Relaxed structures from a DFT study of Au on Si's site at the Lomer edge dislocation in Si (Fd-3m)

They can include metastable forms and reference structures, such as a clean host or a free molecule. Learned potentials proposed many of the starting structures, and made any amorphous part.

The defect in the dipole's cell (AuSi559), relaxed in r2SCAN:
560
Lattice="19.118 -19.3038 -1.9265 19.1181 19.3038 1.9234 0 0 15.3992" pbc="T T T"
Si 29.316 -4.661 -0.138
Si 19.204 -17.248 0
Si 21.217 -15.866 0
Si 17.399 -15.832 0.005
Si 15.894 -11.682 -0.002
Si 19.63 -11.737 -0.001
Si 23.465 -11.737 0
Si 12.126 -11.56 -0.001
Si 25.443 -10.377 0
Si 10.195 -10.293 0
Si 14.051 -10.294 0
Si 17.783 -10.318 -0.002
Si 21.551 -10.343 -0.002
Si 8.271 -6.472 0
Si 12.112 -6.472 0
Si 15.822 -6.308 -0.001
Si 19.528 -6.19 -0.003
Si 23.4 -6.159 -0.006
Si 27.342 -6.056 -0.018
Si 31.286 -6.059 -0.015
Si 10.192 -5.237 0
Si 6.489 -5.021 0.001
Si 13.895 -5.02 -0.001
Si 17.576 -4.811 -0.003
Si 21.393 -4.801 -0.006
Si 25.288 -4.727 -0.026
Si 33.34 -4.73 -0.023
Si 9.001 -1.243 0
Si 11.381 -1.243 0
Si 5.414 -0.763 0.001
Si 14.967 -0.761 -0.001
Si 1.549 -0.705 0.001
Si 18.837 -0.704 -0.002
Si 22.709 -0.658 -0.007
Si 35.918 -0.658 -0.005
Si 26.607 -0.526 -0.042
Si 32.025 -0.524 -0.038
Si 29.316 -3.093 1.795
Si 18.846 -18.593 1.923
Si 17.586 -14.481 1.929
Si 21.395 -14.496 1.925
Si 19.534 -13.102 1.926
Si 23.394 -13.136 1.926
Si 15.826 -12.995 1.924
Si 10.192 -9.013 1.925
Si 14.048 -9.01 1.924
Si 17.783 -8.982 1.923
Si 21.553 -8.95 1.922
Si 25.444 -8.939 1.923
Si 29.313 -8.929 1.919
Si 8.261 -7.746 1.926
Si 12.125 -7.746 1.925
Si 15.893 -7.621 1.924
Si 19.627 -7.558 1.922
Si 23.47 -7.563 1.919
Si 27.369 -7.494 1.917
Si 10.191 -3.991 1.925
Si 6.582 -3.72 1.926
Si 13.8 -3.719 1.924
Si 17.384 -3.455 1.922
Si 21.215 -3.43 1.919
Si 25.167 -3.34 1.907
Si 33.462 -3.342 1.91
Si 8.503 -2.476 1.925
Si 11.879 -2.475 1.925
Si 4.985 -2.096 1.926
Si 15.398 -2.094 1.923
Si 19.197 -2.049 1.922
Si 23.059 -2.015 1.915
Si 35.568 -2.016 1.916
Si 27.05 -1.878 1.876
Si 31.58 -1.878 1.878
Si 7.939 1.897 1.926
Si 12.444 1.897 1.925
Si 3.941 2.023 1.926
Si 16.445 2.023 1.925
Si 20.303 2.055 1.924
Si 24.089 2.108 1.928
Si 34.541 2.111 1.928
Si 27.627 2.468 1.908
Si 31.004 2.468 1.909
Si 10.191 3.112 1.926
Si 6.044 3.345 1.926
Si 14.341 3.343 1.926
Si 18.289 3.437 1.926
Si 22.112 3.469 1.931
Si 25.707 3.716 1.922
Si 32.925 3.717 1.921
Si 29.316 3.985 1.92
Si 8.255 7.48 1.925
Si 12.132 7.479 1.926
Si 16.04 7.565 1.927
Si 19.877 7.564 1.926
Si 23.612 7.62 1.924
Si 27.38 7.744 1.923
Si 10.193 8.919 1.925
Si 14.062 8.925 1.928
Si 17.954 8.958 1.926
Si 21.724 8.984 1.925
Si 25.457 9.009 1.925
Si 23.68 12.995 1.925
Si 16.108 13.142 1.922
Si 19.976 13.11 1.925
Si 18.114 14.5 1.921
Si 21.929 14.49 1.924
Si 19.197 -17.252 3.849
Si 21.212 -15.868 3.848
Si 17.387 -15.844 3.848
Si 15.894 -11.681 3.848
Si 19.633 -11.733 3.848
Si 23.468 -11.732 3.85
Si 12.125 -11.56 3.849
Si 10.195 -10.293 3.85
Si 14.05 -10.294 3.849
Si 17.783 -10.318 3.848
Si 21.554 -10.339 3.848
Si 12.112 -6.471 3.849
Si 15.824 -6.307 3.848
Si 19.531 -6.19 3.846
Si 23.401 -6.161 3.844
Si 27.352 -6.032 3.832
Si 31.275 -6.033 3.833
Si 10.192 -5.236 3.85
Si 13.897 -5.02 3.849
Si 17.579 -4.811 3.847
Si 21.398 -4.801 3.845
Si 25.291 -4.731 3.838
Si 33.335 -4.733 3.841
Si 29.314 -4.57 3.793
Si 9 -1.242 3.85
Si 14.972 -0.762 3.849
Si 18.846 -0.707 3.848
Si 22.725 -0.668 3.844
Si 35.901 -0.669 3.845
Si 26.674 -0.553 3.83
Si 31.957 -0.553 3.832
Si 12.839 0.547 3.85
Si 16.783 0.669 3.849
Si 20.662 0.71 3.847
Si 24.537 0.765 3.843
Si 34.095 0.767 3.843
Si 28.125 1.244 3.84
Si 30.507 1.243 3.841
Si 25.61 5.017 3.847
Si 33.017 5.019 3.845
Si 29.314 5.23 3.845
Si 23.684 6.307 3.85
Si 27.395 6.468 3.848
Si 31.234 6.469 3.848
Si 21.723 10.32 3.85
Si 25.455 10.293 3.849
Si 17.953 10.351 3.849
Si 16.037 11.738 3.847
Si 19.879 11.742 3.849
Si 23.612 11.682 3.85
Si 12.139 11.808 3.845
Si 22.117 15.846 3.849
Si 18.291 15.871 3.847
Si 20.308 17.254 3.848
Si 25.447 -10.368 3.85
Si 8.27 -6.471 3.85
Si 6.488 -5.021 3.851
Si 11.381 -1.243 3.85
Si 5.409 -0.764 3.851
Si 1.539 -0.708 3.85
Si 7.543 0.547 3.85
Si 3.602 0.669 3.85
Si 10.193 4.573 3.851
Si 6.169 4.742 3.851
Si 14.216 4.74 3.851
Si 18.11 4.806 3.851
Si 21.922 4.819 3.854
Si 8.23 6.036 3.851
Si 12.155 6.035 3.852
Si 16.11 6.166 3.853
Si 19.973 6.199 3.853
Si 14.063 10.362 3.851
Si 18.845 -18.593 5.775
Si 17.586 -14.481 5.768
Si 21.394 -14.497 5.772
Si 19.534 -13.102 5.77
Si 23.393 -13.137 5.772
Si 15.826 -12.995 5.772
Si 10.192 -9.012 5.774
Si 14.049 -9.009 5.773
Si 17.784 -8.981 5.772
Si 21.555 -8.949 5.772
Si 25.452 -8.926 5.772
Si 29.312 -8.921 5.773
Si 8.261 -7.746 5.775
Si 12.126 -7.746 5.774
Si 15.894 -7.62 5.773
Si 19.629 -7.557 5.772
Si 23.472 -7.561 5.772
Si 27.381 -7.471 5.772
Si 10.191 -3.991 5.775
Si 6.581 -3.72 5.775
Si 13.801 -3.72 5.774
Si 17.386 -3.455 5.772
Si 21.217 -3.432 5.772
Si 25.169 -3.342 5.771
Si 33.459 -3.344 5.773
Si 29.315 -3.107 5.772
Si 8.503 -2.476 5.775
Si 11.879 -2.476 5.775
Si 4.984 -2.097 5.776
Si 15.399 -2.095 5.773
Si 19.2 -2.05 5.773
Si 23.062 -2.018 5.772
Si 35.565 -2.019 5.773
Si 27.062 -1.89 5.771
Si 31.568 -1.89 5.773
Si 7.938 1.896 5.775
Si 12.446 1.896 5.774
Si 3.937 2.022 5.775
Si 16.448 2.021 5.774
Si 20.309 2.051 5.773
Si 24.11 2.091 5.772
Si 34.519 2.094 5.772
Si 27.627 2.469 5.771
Si 31.003 2.469 5.772
Si 10.191 3.112 5.775
Si 6.042 3.344 5.775
Si 14.342 3.342 5.775
Si 18.294 3.434 5.775
Si 22.124 3.457 5.774
Si 25.709 3.718 5.773
Si 32.922 3.719 5.771
Si 29.316 3.986 5.772
Si 8.257 7.486 5.775
Si 12.13 7.485 5.775
Si 16.037 7.57 5.777
Si 19.874 7.568 5.775
Si 23.612 7.621 5.774
Si 27.38 7.743 5.773
Si 10.194 8.929 5.774
Si 14.058 8.934 5.778
Si 17.952 8.961 5.775
Si 21.724 8.984 5.775
Si 25.458 9.009 5.774
Si 23.678 12.995 5.774
Si 16.107 13.14 5.772
Si 19.973 13.111 5.774
Si 18.109 14.5 5.773
Si 21.925 14.49 5.774
Si 19.202 -17.249 7.698
Si 21.216 -15.867 7.697
Si 17.399 -15.832 7.692
Si 15.894 -11.682 7.698
Si 19.631 -11.736 7.696
Si 23.468 -11.733 7.694
Si 12.126 -11.56 7.698
Si 25.446 -10.369 7.693
Si 10.195 -10.293 7.699
Si 14.051 -10.294 7.698
Si 17.783 -10.318 7.697
Si 21.552 -10.341 7.696
Si 8.27 -6.472 7.7
Si 12.112 -6.471 7.699
Si 15.824 -6.307 7.698
Si 19.531 -6.19 7.697
Si 23.4 -6.161 7.699
Si 27.352 -6.032 7.712
Si 31.275 -6.032 7.714
Si 10.192 -5.237 7.7
Si 6.488 -5.021 7.7
Si 13.896 -5.021 7.699
Si 17.579 -4.812 7.698
Si 21.397 -4.801 7.699
Si 25.291 -4.732 7.704
Si 33.335 -4.733 7.706
Si 9 -1.243 7.699
Si 11.381 -1.243 7.7
Si 5.409 -0.764 7.7
Si 14.972 -0.763 7.698
Si 1.539 -0.709 7.701
Si 18.846 -0.708 7.698
Si 22.725 -0.668 7.699
Si 35.901 -0.669 7.7
Si 26.674 -0.553 7.712
Si 31.956 -0.553 7.714
Si 7.543 0.546 7.7
Si 12.839 0.546 7.699
Si 3.601 0.669 7.7
Si 16.783 0.669 7.699
Si 20.662 0.71 7.699
Si 24.537 0.765 7.703
Si 34.094 0.766 7.702
Si 28.125 1.244 7.702
Si 30.507 1.243 7.703
Si 10.192 4.574 7.699
Si 6.169 4.742 7.699
Si 14.216 4.741 7.699
Si 18.11 4.806 7.698
Si 21.921 4.82 7.694
Si 25.61 5.017 7.699
Si 33.017 5.019 7.698
Si 29.314 5.229 7.699
Si 8.231 6.037 7.699
Si 12.154 6.037 7.699
Si 16.11 6.165 7.699
Si 19.973 6.199 7.696
Si 23.684 6.307 7.698
Si 27.395 6.468 7.698
Si 31.234 6.468 7.697
Si 21.721 10.321 7.699
Si 25.454 10.294 7.698
Si 14.055 10.376 7.7
Si 17.952 10.352 7.7
Si 16.035 11.74 7.7
Si 19.877 11.743 7.699
Si 23.611 11.682 7.699
Si 12.126 11.832 7.7
Si 22.115 15.846 7.699
Si 18.288 15.869 7.699
Si 20.305 17.252 7.699
Si 29.313 -4.57 7.752
Si 18.856 -18.591 9.624
Si 17.586 -14.482 9.621
Si 21.396 -14.496 9.621
Si 19.534 -13.103 9.621
Si 23.394 -13.136 9.619
Si 15.826 -12.995 9.623
Si 10.192 -9.013 9.624
Si 14.048 -9.01 9.623
Si 17.782 -8.982 9.622
Si 21.552 -8.951 9.622
Si 25.443 -8.941 9.62
Si 29.312 -8.928 9.626
Si 8.261 -7.747 9.625
Si 12.125 -7.746 9.624
Si 15.893 -7.621 9.623
Si 19.627 -7.559 9.622
Si 23.469 -7.564 9.625
Si 27.368 -7.495 9.626
Si 10.191 -3.991 9.624
Si 6.581 -3.72 9.625
Si 13.8 -3.72 9.623
Si 17.383 -3.455 9.622
Si 21.215 -3.431 9.624
Si 25.166 -3.34 9.634
Si 33.462 -3.342 9.637
Si 8.503 -2.476 9.624
Si 11.879 -2.476 9.624
Si 4.985 -2.096 9.626
Si 15.398 -2.094 9.623
Si 19.197 -2.049 9.624
Si 23.059 -2.015 9.628
Si 35.568 -2.017 9.629
Si 7.939 1.897 9.623
Si 12.444 1.897 9.623
Si 3.94 2.023 9.624
Si 16.445 2.022 9.623
Si 20.304 2.054 9.622
Si 24.088 2.109 9.617
Si 34.54 2.11 9.617
Si 27.627 2.468 9.634
Si 31.004 2.468 9.635
Si 10.191 3.112 9.623
Si 6.044 3.344 9.623
Si 14.34 3.343 9.623
Si 18.29 3.436 9.623
Si 22.112 3.469 9.617
Si 25.707 3.716 9.624
Si 32.924 3.717 9.622
Si 29.316 3.985 9.625
Si 8.256 7.486 9.623
Si 12.13 7.485 9.623
Si 16.037 7.569 9.622
Si 19.876 7.565 9.622
Si 23.612 7.62 9.623
Si 27.379 7.744 9.622
Si 10.193 8.929 9.624
Si 14.058 8.934 9.621
Si 17.953 8.959 9.624
Si 21.724 8.984 9.624
Si 25.457 9.009 9.622
Si 23.678 12.995 9.624
Si 16.107 13.14 9.627
Si 19.973 13.111 9.625
Si 18.109 14.5 9.626
Si 21.925 14.489 9.624
Si 27.049 -1.877 9.667
Si 31.58 -1.878 9.669
Si 29.315 -3.091 9.75
Si 19.205 -17.246 11.548
Si 21.218 -15.865 11.547
Si 17.398 -15.834 11.548
Si 15.894 -11.681 11.547
Si 19.63 -11.737 11.547
Si 23.465 -11.737 11.545
Si 12.126 -11.56 11.548
Si 25.443 -10.377 11.544
Si 10.195 -10.293 11.549
Si 14.051 -10.294 11.548
Si 17.783 -10.318 11.547
Si 21.551 -10.343 11.547
Si 8.271 -6.473 11.549
Si 12.112 -6.472 11.548
Si 15.822 -6.308 11.547
Si 19.528 -6.191 11.546
Si 23.4 -6.16 11.549
Si 10.192 -5.237 11.549
Si 6.489 -5.022 11.55
Si 13.895 -5.021 11.548
Si 17.576 -4.811 11.548
Si 21.393 -4.802 11.55
Si 9.001 -1.243 11.549
Si 11.381 -1.243 11.549
Si 5.414 -0.763 11.55
Si 14.967 -0.762 11.547
Si 1.548 -0.706 11.55
Si 18.836 -0.705 11.547
Si 22.708 -0.658 11.549
Si 7.546 0.548 11.549
Si 12.836 0.548 11.548
Si 3.607 0.671 11.549
Si 16.777 0.671 11.548
Si 20.651 0.713 11.547
Si 24.509 0.79 11.538
Si 34.121 0.79 11.538
Si 10.192 4.573 11.547
Si 6.17 4.742 11.547
Si 14.216 4.74 11.548
Si 18.109 4.807 11.547
Si 21.921 4.82 11.547
Si 25.609 5.017 11.549
Si 33.018 5.019 11.547
Si 29.314 5.235 11.546
Si 8.23 6.036 11.547
Si 12.155 6.035 11.547
Si 16.11 6.166 11.546
Si 19.973 6.198 11.548
Si 23.683 6.307 11.549
Si 27.394 6.47 11.547
Si 31.236 6.47 11.546
Si 17.954 10.349 11.549
Si 21.723 10.32 11.548
Si 25.455 10.293 11.547
Si 14.063 10.363 11.548
Si 19.878 11.742 11.549
Si 23.612 11.681 11.548
Si 22.117 15.846 11.549
Si 27.34 -6.058 11.56
Si 31.285 -6.057 11.564
Si 25.286 -4.727 11.568
Si 33.339 -4.729 11.571
Si 35.917 -0.659 11.551
Si 26.605 -0.523 11.583
Si 32.023 -0.525 11.586
Si 28.121 1.223 11.553
Si 30.51 1.222 11.554
Si 16.037 11.737 11.552
Si 12.137 11.81 11.555
Si 18.291 15.871 11.552
Si 20.308 17.253 11.55
Si 29.31 -4.66 11.681
Si 18.857 -18.59 13.474
Si 17.586 -14.481 13.474
Si 21.396 -14.496 13.473
Si 19.534 -13.103 13.473
Si 23.394 -13.137 13.472
Si 15.826 -12.995 13.472
Si 10.192 -9.013 13.474
Si 14.048 -9.01 13.473
Si 17.782 -8.982 13.472
Si 21.55 -8.953 13.472
Si 25.437 -8.952 13.471
Si 29.312 -8.939 13.472
Si 8.261 -7.747 13.475
Si 12.125 -7.746 13.474
Si 15.893 -7.621 13.473
Si 19.626 -7.559 13.472
Si 23.467 -7.568 13.472
Si 27.359 -7.517 13.472
Si 10.191 -3.992 13.474
Si 6.586 -3.721 13.475
Si 13.796 -3.721 13.473
Si 17.371 -3.455 13.472
Si 21.188 -3.427 13.471
Si 25.133 -3.291 13.47
Si 33.496 -3.294 13.474
Au 29.316 -2.951 13.472
Si 8.505 -2.476 13.474
Si 11.877 -2.476 13.474
Si 4.993 -2.095 13.475
Si 15.39 -2.093 13.473
Si 19.18 -2.048 13.473
Si 23.027 -2.019 13.471
Si 35.6 -2.021 13.473
Si 27.03 -1.885 13.468
Si 31.601 -1.885 13.475
Si 7.94 1.897 13.474
Si 12.444 1.897 13.473
Si 3.942 2.024 13.474
Si 16.444 2.023 13.473
Si 20.302 2.056 13.472
Si 24.089 2.108 13.472
Si 34.54 2.11 13.472
Si 27.633 2.471 13.471
Si 30.998 2.471 13.472
Si 10.191 3.112 13.473
Si 6.045 3.345 13.473
Si 14.34 3.343 13.474
Si 18.288 3.437 13.473
Si 22.113 3.468 13.474
Si 25.709 3.714 13.473
Si 32.923 3.715 13.471
Si 29.316 3.992 13.472
Si 8.255 7.48 13.473
Si 12.132 7.479 13.473
Si 16.04 7.565 13.472
Si 19.876 7.564 13.474
Si 23.612 7.621 13.473
Si 27.379 7.744 13.472
Si 10.193 8.919 13.474
Si 14.062 8.925 13.471
Si 17.954 8.958 13.474
Si 21.724 8.984 13.474
Si 25.457 9.009 13.473
Si 23.68 12.994 13.473
Si 16.107 13.141 13.477
Si 19.976 13.11 13.474
Si 18.114 14.5 13.478
Si 21.928 14.489 13.475
Si 7.546 0.548 15.4
Si 12.836 0.548 15.399
Si 3.608 0.671 15.4
Si 16.777 0.671 15.399
Si 20.652 0.713 15.398
Si 24.51 0.789 15.406
Si 34.122 0.791 15.407
Si 28.122 1.222 15.389
Si 30.511 1.222 15.39
Si 10.193 4.572 15.399
Si 6.169 4.741 15.399
Si 14.216 4.74 15.399
Si 18.109 4.806 15.399
Si 21.921 4.819 15.4
Si 25.609 5.017 15.396
Si 33.018 5.019 15.395
Si 29.314 5.235 15.397
Si 8.23 6.034 15.399
Si 12.155 6.033 15.399
Si 16.11 6.165 15.399
Si 19.973 6.198 15.4
Si 23.683 6.307 15.398
Si 27.394 6.47 15.398
Si 31.236 6.47 15.397
Si 17.956 10.348 15.399
Si 21.723 10.32 15.399
Si 25.455 10.293 15.398
Si 14.07 10.35 15.399
Si 16.039 11.734 15.399
Si 19.879 11.742 15.399
Si 23.612 11.682 15.399
Si 12.148 11.786 15.4
Si 22.129 15.846 15.399
Si 18.317 15.875 15.399
Si 20.325 17.254 15.399
